Relaxed structures: In0.5Al0.0625Ga0.4375As/In0.3125Al0.6875As0.875P0.125 on InP(001)

Each layer is strained to the substrate's lattice, and an alloy is one quasirandom cell.

A superlattice of the two layers (Al16As45Ga9In23P3), relaxed in r2SCAN:
96
Lattice="8.3226 0 0 0 8.3226 0 0 0 34.4805" pbc="T T T"
In 0.006 4.194 0.741
In 0.012 8.287 0.734
In 4.162 0.009 0.791
Ga 4.166 4.164 0.796
As 2.178 4.229 2.235
As 6.153 4.167 2.195
As 6.265 0.003 2.302
As 2.071 8.237 2.347
Ga 2.122 6.198 3.724
In 2.105 2.108 3.776
In 6.214 2.12 3.795
In 6.213 6.21 3.795
As 0.126 6.134 5.159
As 0.005 2.187 5.299
As 4.042 6.239 5.267
As 4.152 2.075 5.387
Ga 0.045 4.202 6.659
Ga 4.125 4.19 6.664
In 0.037 8.283 6.666
Ga 4.115 8.286 6.677
As 6.246 4.273 7.952
As 2.086 4.165 8.066
As 6.133 8.217 8.06
As 2.183 0.005 8.173
Al 6.212 6.21 9.442
Ga 2.118 2.12 9.472
In 6.212 2.118 9.459
Ga 2.113 6.213 9.453
As 0 6.241 10.726
As 4.161 6.137 10.83
As 0.113 2.077 10.855
As 4.053 2.186 10.96
Ga 4.113 4.21 12.341
In 4.119 8.278 12.346
In 0.044 4.205 12.356
In 0.053 8.273 12.361
As 6.126 4.168 13.714
As 6.239 0 13.835
As 2.195 4.284 13.866
As 2.095 8.191 13.985
In 2.135 2.11 15.331
In 6.181 2.123 15.322
In 6.199 6.205 15.33
Ga 2.134 6.199 15.413
As 8.316 2.196 16.791
As 0.071 6.125 16.758
As 4.103 6.235 16.918
As 4.16 2.079 16.974
Al 0 4.159 18.212
In 8.311 8.321 18.195
Al 4.16 4.165 18.284
Al 4.165 8.312 18.283
As 6.274 4.088 19.597
As 2.048 4.172 19.559
As 2.151 8.31 19.649
As 6.165 0.075 19.707
In 2.054 2.104 21.142
Al 6.256 2.114 21.09
In 6.291 6.209 21.147
In 2.013 6.218 21.179
As 4.27 2.189 22.528
As 8.202 2.073 22.618
As 4.164 6.147 22.629
P 8.3 6.25 22.715
Al 8.295 4.191 23.946
In 4.213 0.028 24.01
Al 4.18 4.146 23.98
Al 8.257 8.292 23.987
As 2.077 4.153 25.286
As 6.239 4.167 25.322
As 1.97 0.002 25.388
P 6.349 8.316 25.417
Al 6.256 2.059 26.64
Al 2.069 2.103 26.672
Al 2.076 6.215 26.687
Al 6.249 6.263 26.655
As 4.173 2.069 27.994
As 8.312 2.178 27.972
As 8.302 6.148 28.003
As 4.185 6.253 28.026
Al 4.18 0.013 29.391
In 8.297 0.019 29.443
Al 4.191 4.149 29.36
Al 8.291 4.144 29.406
As 2.089 4.165 30.65
As 6.23 4.063 30.775
As 2.2 8.315 30.799
As 6.113 0.1 30.901
In 2.121 2.127 32.27
Al 6.199 2.121 32.302
In 2.084 6.193 32.292
In 6.241 6.206 32.298
As 8.238 2.084 33.672
P 0.005 6.238 33.728
As 4.242 2.195 33.806
As 4.16 6.137 33.859
